Relaxed structures: CuSn with Sb on 5 of 10 Sn sites

The cell and atoms relaxed within their starting symmetry. The learned potential PET-MAD chose the sites of any additives.

The crystal (Cu2SbSn), relaxed in r2SCAN:
{"group": "P-6m2", "cell": {"a": 4.17, "c": 5.049}, "sites": [["Cu", "2g", 0, 0, 0.2492], ["Sb", "1c", "1/3", "2/3", 0], ["Sn", "1f", "2/3", "1/3", 0.5]]}
